Relaxed surfaces of Tl2O3 (Ia-3)

Miller indices refer to the conventional cell with roughly a = 10.5 Å. A slab's termination, or an adsorbate's site, needn't be the most stable one. Unless it was free, the lattice is the bulk crystal's, which may come from another functional.

A (310) slab (96 O and 64 Tl atoms), relaxed in r2SCAN+rVV10 with the first 84 atoms held:
160
Lattice="10.5639 0 0 -5.2819 16.7029 0 0 0 29.9731" pbc="T T F"
O 1.171 16.68 11.426
Tl 7.923 6.791 11.615
O 1.171 11.029 11.677
O 3.654 2.389 11.822
O 6.524 2.845 11.9
Tl -2.641 15.033 11.944
Tl 2.641 15.033 11.944
O 4.04 10.518 11.988
O 6.91 10.974 12.066
O 9.393 2.333 12.211
Tl 2.641 6.571 12.273
O 1.242 4.766 12.54
O 4.111 13.385 12.462
Tl 0 0.506 12.669
O -1.628 5.177 12.751
Tl 0.347 9.187 12.779
Tl 5.629 9.187 12.779
O -1.628 13.196 12.807
Tl 5.282 1.164 12.889
O 1.242 13.607 13.018
O 4.111 4.988 13.096
Tl 2.641 11.802 13.285
O -1.171 16.04 13.347
O 6.91 7.4 13.492
Tl 2.641 3.341 13.614
Tl 7.923 3.341 13.614
O 4.04 7.856 13.57
O -4.04 15.529 13.658
O 3.654 15.984 13.736
O 1.171 7.344 13.881
Tl -2.641 11.582 13.943
O 1.171 1.693 14.132
O -1.242 9.777 14.21
Tl 0 5.517 14.34
O 1.628 10.188 14.422
Tl -0.347 14.198 14.449
Tl 4.935 14.198 14.449
O 6.91 1.504 14.477
Tl 5.282 6.175 14.559
O 4.04 1.915 14.688
O 6.453 9.999 14.766
Tl 2.641 0.11 14.955
O 6.453 4.348 15.017
O 3.654 12.411 15.162
O -4.04 12.866 15.24
O 9.322 3.837 15.329
Tl -2.641 8.351 15.284
Tl 2.641 8.351 15.284
O 1.628 4.292 15.406
O -1.171 12.355 15.551
Tl 2.641 16.593 15.614
O -1.171 6.704 15.803
O 1.242 14.788 15.881
Tl 0 10.528 16.01
Tl 0.347 2.505 16.12
Tl 5.629 2.505 16.12
O 3.654 6.515 16.147
O -1.628 15.199 16.092
Tl 5.282 11.186 16.229
O 6.524 6.926 16.359
O 4.111 15.01 16.437
Tl 7.923 5.121 16.625
O 4.111 9.359 16.688
O 1.628 0.718 16.833
O 9.322 1.174 16.91
O 1.242 8.847 16.999
Tl -2.641 13.362 16.955
Tl 2.641 13.362 16.955
O -1.628 9.303 17.077
O 6.453 0.663 17.222
Tl 2.641 4.901 17.284
O 1.171 11.715 17.473
O 4.04 3.096 17.551
Tl 0 15.539 17.68
O 6.91 3.507 17.762
Tl -0.347 7.516 17.79
Tl 4.935 7.516 17.79
O 6.91 11.525 17.817
Tl 5.282 16.197 17.9
O 4.04 11.937 18.029
O 1.171 3.318 18.107
Tl 2.641 10.132 18.296
O -4.111 14.37 18.358
O -1.628 5.729 18.503
O 6.696 3.841 7.192
O 4.248 6.778 7.586
Tl 2.622 8.121 7.655
Tl 5.605 2.246 7.97
O -3.907 14.801 7.988
O 1.273 6.367 8.096
O 0.994 9.268 8.392
O 4.169 0.78 8.551
O 7.019 0.711 8.706
Tl 7.822 4.715 8.726
Tl 2.651 4.967 8.757
Tl -2.795 13.294 9.003
O 4.204 3.577 9.143
O 3.904 9.292 9.077
O 6.414 11.447 9.282
Tl 5.178 7.384 9.424
Tl 0.026 7.659 9.49
Tl 5.573 15.658 9.501
Tl 0.383 15.905 9.469
O 8.96 3.128 9.58
O 1.375 3.408 9.682
O -1.295 11.877 9.655
O -1.304 5.992 9.821
Tl 2.748 1.754 9.924
O 1.602 14.129 10.136
O -1.292 14.717 10.156
O 6.485 5.612 10.259
Tl 2.441 10.029 10.311
Tl -2.631 10.204 10.265
O 3.67 6.072 10.454
Tl 7.933 1.517 10.587
O 6.488 8.414 10.727
O -4.14 13.976 10.747
O 4.089 16.386 10.751
O 1.593 0.186 10.942
Tl -0.25 4.051 11.056
O 1.501 8.133 11.148
O -1.287 8.671 11.087
Tl 5.301 12.125 11.062
Tl -0.01 12.979 11.133
Tl 4.964 4.228 11.186
Tl 7.885 1.571 18.612
O 1.253 6.145 18.621
Tl 2.602 1.663 18.663
O -1.311 13.741 18.722
O 1.53 14.235 18.725
Tl -2.603 9.864 18.991
O -1.362 16.605 18.95
O 4.048 5.698 19.085
O 6.656 8.094 19.291
O 3.717 8.563 19.287
Tl 0.322 12.505 19.406
Tl 5.485 12.639 19.386
O 3.699 16.515 19.439
Tl 5.243 3.73 19.46
Tl -0.063 4.546 19.508
O 9.36 2.719 19.796
O -1.116 8.189 19.779
O 1.214 0.247 19.906
Tl 2.7 6.902 20.231
O -1.114 10.946 20.232
O 1.736 10.999 20.167
Tl -2.717 14.951 20.161
Tl 7.866 6.563 20.256
O 6.463 1.889 20.392
O 3.65 2.523 20.396
Tl 0.365 9.422 20.816
Tl 4.847 0.65 20.901
O 6.571 4.813 20.876
O -4.012 13.318 20.949
Tl 10.123 0.92 20.996
O -1.188 5.278 21.258
Tl 8.048 3.41 21.542
O 1.504 7.826 21.628
O -1.429 15.757 21.693
O 9.05 1.834 22.516
